Relaxed crystal structures

Ca3LaSb3 (P213), relaxed in HSEsol:
{"group": "P2_13", "cell": {"a": 9.484}, "sites": [["Ca", "4a", 0.0712, 0.0712, 0.0712], ["Ca", "4a", 0.5744, 0.5744, 0.5744], ["Ca", "4a", 0.8203, 0.8203, 0.8203], ["La", "4a", 0.3185, 0.3185, 0.3185], ["Sb", "12b", 0.0016, 0.7499, 0.1225]]}

LaY3Ge3 (R3c), relaxed in HSEsol:
{"group": "R3c", "cell": {"a": 12.522, "c": 7.8}, "sites": [["La", "6a", 0, 0, 0.136], ["Y", "18b", 0.8773, 0.2543, 0.6308], ["Ge", "18b", 0.8278, 0.044, 0.4248]]}

LaMg3Sb3 (P63/mmc), relaxed in HSEsol:
{"group": "P6_3/mmc", "cell": {"a": 4.664, "c": 22.557}, "sites": [["La", "2a", 0, 0, 0], ["Mg", "4f", "1/3", "2/3", 0.1283], ["Mg", "2d", "1/3", "2/3", 0.75], ["Sb", "4f", "1/3", "2/3", 0.5815], ["Sb", "2c", "1/3", "2/3", 0.25]]}

LaAc3Si3 (R3c), relaxed in HSEsol:
{"group": "R3c", "cell": {"a": 13.521, "c": 8.207}, "sites": [["La", "6a", 0, 0, 0.134], ["Ac", "18b", 0.876, 0.2555, 0.6312], ["Si", "18b", 0.8381, 0.042, 0.4244]]}

LaSc3C3 (R3c), relaxed in HSEsol:
{"group": "R3c", "cell": {"a": 10.703, "c": 6.339}, "sites": [["La", "6a", 0, 0, 0.136], ["Sc", "18b", 0.8687, 0.2212, 0.6572], ["C", "18b", 0.8106, 0.032, 0.4558]]}

LaZn3Sb3 (R-3), relaxed in HSEsol:
{"group": "R-3", "cell": {"a": 7.65, "c": 21.939}, "sites": [["La", "6c", 0, 0, 0.1664], ["Zn", "18f", 0.0011, 0.3466, 0.6219], ["Sb", "18f", 0.0005, 0.3207, 0.4151]]}

LaZn3As3 (Pnma), relaxed in HSEsol:
{"group": "Pnma", "cell": {"a": 12.481, "b": 4.079, "c": 11.45}, "sites": [["La", "4c", 0.1636, 0.25, 0.0578], ["Zn", "4c", 0.0508, 0.25, 0.7654], ["Zn", "4c", 0.2227, 0.25, 0.3469], ["Zn", "4c", 0.4334, 0.25, 0.9617], ["As", "4c", 0.139, 0.25, 0.5657], ["As", "4c", 0.3523, 0.25, 0.7606], ["As", "4c", 0.4167, 0.25, 0.3831]]}

LaSn3P3 (C2/m), relaxed in HSE06:
{"group": "C2/m", "cell": {"a": 7.008, "b": 12.201, "c": 9.124, "beta": 104.73}, "sites": [["La", "4g", 0, 0.3337, 0], ["P", "4i", 0.4067, 0, 0.2096], ["P", "8j", 0.4004, 0.33, 0.2096], ["Sn", "4i", 0.7838, 0, 0.3595], ["Sn", "8j", 0.7867, 0.3323, 0.3588]]}

LaAl3Si3 (R-3), relaxed in HSEsol:
{"group": "R-3", "cell": {"a": 7.15, "c": 21.227}, "sites": [["La", "6c", 0, 0, 0.1661], ["Al", "18f", 0.0011, 0.3366, 0.6233], ["Si", "18f", 0.0004, 0.3278, 0.4124]]}

LaMg3Sb3 (Pnma), relaxed in HSEsol:
{"group": "Pnma", "cell": {"a": 13.598, "b": 4.489, "c": 12.953}, "sites": [["La", "4c", 0.1627, 0.25, 0.0612], ["Mg", "4c", 0.0682, 0.25, 0.7683], ["Mg", "4c", 0.2236, 0.25, 0.3458], ["Mg", "4c", 0.4325, 0.25, 0.9483], ["Sb", "4c", 0.1452, 0.25, 0.5581], ["Sb", "4c", 0.3566, 0.25, 0.7476], ["Sb", "4c", 0.4211, 0.25, 0.4002]]}
